Relaxed structures: Cu3AsS4

In Cu3AsS4, one As atom in 5 was replaced by Mn, Ni or Te. All runs used one cell of 40 atoms, in which the atoms and the lattice relaxed.

Mn substituting for As in Cu3AsS4 (I-42m), 1 in 5, spin-polarized, relaxed in r2SCAN:
{"group": "I-4", "cell": {"a": 11.752, "c": 10.464}, "sites": [["As", "8g", 0.1007, 0.7008, 0.9994], ["Cu", "2a", 0, 0, 0], ["Cu", "2c", 0, 0.5, 0.25], ["Cu", "2d", 0, 0.5, 0.75], ["Cu", "8g", 0.0966, 0.2011, 0.2512], ["Cu", "8g", 0.0984, 0.7012, 0.4979], ["Cu", "8g", 0.1031, 0.1988, 0.7503], ["Mn", "2b", 0, 0, 0.5], ["S", "8g", 0.0484, 0.3502, 0.1244], ["S", "8g", 0.0504, 0.8509, 0.3744], ["S", "8g", 0.0507, 0.8487, 0.8722], ["S", "8g", 0.052, 0.3497, 0.6265], ["S", "8g", 0.2481, 0.2495, 0.3749]]}

Mn substituting for As in Cu3AsS4 (I-42m), 1 in 5, spin-polarized, relaxed in PBEsol:
{"group": "I-4", "cell": {"a": 11.645, "c": 10.35}, "sites": [["As", "8g", 0.099, 0.701, 0.9986], ["Cu", "2a", 0, 0, 0], ["Cu", "2c", 0, 0.5, 0.25], ["Cu", "2d", 0, 0.5, 0.75], ["Cu", "8g", 0.0958, 0.1998, 0.2532], ["Cu", "8g", 0.1, 0.7012, 0.4983], ["Cu", "8g", 0.1035, 0.1987, 0.7485], ["Mn", "2b", 0, 0, 0.5], ["S", "8g", 0.049, 0.8562, 0.3806], ["S", "8g", 0.0492, 0.8515, 0.8696], ["S", "8g", 0.0495, 0.3489, 0.6269], ["S", "8g", 0.0512, 0.3497, 0.1279], ["S", "8g", 0.2486, 0.2494, 0.3732]]}

Mn substituting for As in Cu3AsS4 (I-42m), 1 in 5, spin-polarized, relaxed in r2SCAN+rVV10:
{"group": "I-4", "cell": {"a": 11.702, "c": 10.418}, "sites": [["As", "8g", 0.1008, 0.7008, 0.9993], ["Cu", "2a", 0, 0, 0], ["Cu", "2c", 0, 0.5, 0.25], ["Cu", "2d", 0, 0.5, 0.75], ["Cu", "8g", 0.0966, 0.2013, 0.2509], ["Cu", "8g", 0.0983, 0.701, 0.4981], ["Cu", "8g", 0.1031, 0.1989, 0.7506], ["Mn", "2b", 0, 0, 0.5], ["S", "8g", 0.0486, 0.3503, 0.1245], ["S", "8g", 0.0504, 0.8509, 0.3745], ["S", "8g", 0.0506, 0.8491, 0.8719], ["S", "8g", 0.0518, 0.3496, 0.6268], ["S", "8g", 0.2481, 0.2491, 0.3748]]}

Ni substituting for As in Cu3AsS4 (I-42m), 1 in 5, relaxed in r2SCAN:
{"group": "I-4", "cell": {"a": 11.71, "c": 10.44}, "sites": [["As", "8g", 0.0995, 0.7012, 0.9989], ["Cu", "2a", 0, 0, 0], ["Cu", "2c", 0, 0.5, 0.25], ["Cu", "2d", 0, 0.5, 0.75], ["Cu", "8g", 0.0935, 0.2001, 0.2534], ["Cu", "8g", 0.0985, 0.704, 0.4958], ["Cu", "8g", 0.105, 0.1971, 0.7482], ["Ni", "2b", 0, 0, 0.5], ["S", "8g", 0.0487, 0.8574, 0.3795], ["S", "8g", 0.0498, 0.8493, 0.8705], ["S", "8g", 0.0504, 0.3498, 0.1257], ["S", "8g", 0.0516, 0.3493, 0.6256], ["S", "8g", 0.2476, 0.2497, 0.3745]]}

Ni substituting for As in Cu3AsS4 (I-42m), 1 in 5, relaxed in PBEsol:
{"group": "I-4", "cell": {"a": 11.622, "c": 10.373}, "sites": [["As", "8g", 0.0992, 0.7014, 0.999], ["Cu", "2a", 0, 0, 0], ["Cu", "2c", 0, 0.5, 0.25], ["Cu", "2d", 0, 0.5, 0.75], ["Cu", "8g", 0.0937, 0.1995, 0.2534], ["Cu", "8g", 0.0988, 0.7037, 0.4962], ["Cu", "8g", 0.1047, 0.1979, 0.7482], ["Ni", "2b", 0, 0, 0.5], ["S", "8g", 0.0486, 0.8521, 0.8686], ["S", "8g", 0.049, 0.8573, 0.3798], ["S", "8g", 0.0491, 0.3484, 0.6267], ["S", "8g", 0.0531, 0.3504, 0.1279], ["S", "8g", 0.2473, 0.7519, 0.6272]]}

Ni substituting for As in Cu3AsS4 (I-42m), 1 in 5, relaxed in r2SCAN+rVV10:
{"group": "I-4", "cell": {"a": 11.659, "c": 10.396}, "sites": [["As", "8g", 0.0996, 0.7012, 0.9989], ["Cu", "2a", 0, 0, 0], ["Cu", "2c", 0, 0.5, 0.25], ["Cu", "2d", 0, 0.5, 0.75], ["Cu", "8g", 0.0934, 0.2001, 0.2533], ["Cu", "8g", 0.0985, 0.7039, 0.496], ["Cu", "8g", 0.105, 0.1974, 0.7485], ["Ni", "2b", 0, 0, 0.5], ["S", "8g", 0.0488, 0.8573, 0.3794], ["S", "8g", 0.0498, 0.8496, 0.8703], ["S", "8g", 0.0506, 0.3499, 0.1258], ["S", "8g", 0.0513, 0.3491, 0.6258], ["S", "8g", 0.2476, 0.2493, 0.3743]]}

Te substituting for As in Cu3AsS4 (I-42m), 1 in 5, relaxed in r2SCAN:
{"group": "I-4", "cell": {"a": 11.832, "c": 10.567}, "sites": [["As", "8g", 0.1029, 0.6999, 0.9994], ["Cu", "2a", 0, 0, 0], ["Cu", "2c", 0, 0.5, 0.25], ["Cu", "2d", 0, 0.5, 0.75], ["Cu", "8g", 0.0974, 0.698, 0.4995], ["Cu", "8g", 0.1005, 0.203, 0.2439], ["Cu", "8g", 0.1021, 0.2034, 0.7561], ["S", "8g", 0.0458, 0.3521, 0.1219], ["S", "8g", 0.0508, 0.8482, 0.8745], ["S", "8g", 0.0519, 0.35, 0.6278], ["S", "8g", 0.0554, 0.8352, 0.358], ["S", "8g", 0.2463, 0.7533, 0.6235], ["Te", "2b", 0, 0, 0.5]]}

Te substituting for As in Cu3AsS4 (I-42m), 1 in 5, relaxed in PBEsol:
{"group": "I-4", "cell": {"a": 11.755, "c": 10.479}, "sites": [["As", "8g", 0.1026, 0.7004, 0.9998], ["Cu", "2a", 0, 0, 0], ["Cu", "2c", 0, 0.5, 0.25], ["Cu", "2d", 0, 0.5, 0.75], ["Cu", "8g", 0.0976, 0.6979, 0.5006], ["Cu", "8g", 0.1007, 0.2027, 0.2443], ["Cu", "8g", 0.1016, 0.2033, 0.7553], ["S", "8g", 0.0488, 0.3528, 0.1239], ["S", "8g", 0.0496, 0.8511, 0.8727], ["S", "8g", 0.0497, 0.3495, 0.6293], ["S", "8g", 0.0558, 0.8337, 0.3581], ["S", "8g", 0.2441, 0.7521, 0.626], ["Te", "2b", 0, 0, 0.5]]}

Te substituting for As in Cu3AsS4 (I-42m), 1 in 5, relaxed in r2SCAN+rVV10:
{"group": "I-4", "cell": {"a": 11.78, "c": 10.523}, "sites": [["As", "8g", 0.103, 0.6999, 0.9995], ["Cu", "2a", 0, 0, 0], ["Cu", "2c", 0, 0.5, 0.25], ["Cu", "2d", 0, 0.5, 0.75], ["Cu", "8g", 0.0971, 0.6982, 0.4998], ["Cu", "8g", 0.1007, 0.2032, 0.2435], ["Cu", "8g", 0.102, 0.2036, 0.7565], ["S", "8g", 0.0461, 0.3524, 0.1218], ["S", "8g", 0.0507, 0.8485, 0.8745], ["S", "8g", 0.0517, 0.3499, 0.6281], ["S", "8g", 0.0555, 0.835, 0.3576], ["S", "8g", 0.2459, 0.7534, 0.6237], ["Te", "2b", 0, 0, 0.5]]}
